Relaxed crystal structures

OsO2 (Fm-3m), relaxed in r2SCAN:
{"group": "Fm-3m", "cell": {"a": 4.83}, "sites": [["Os", "4a", 0, 0, 0], ["O", "8c", 0.25, 0.25, 0.25]]}
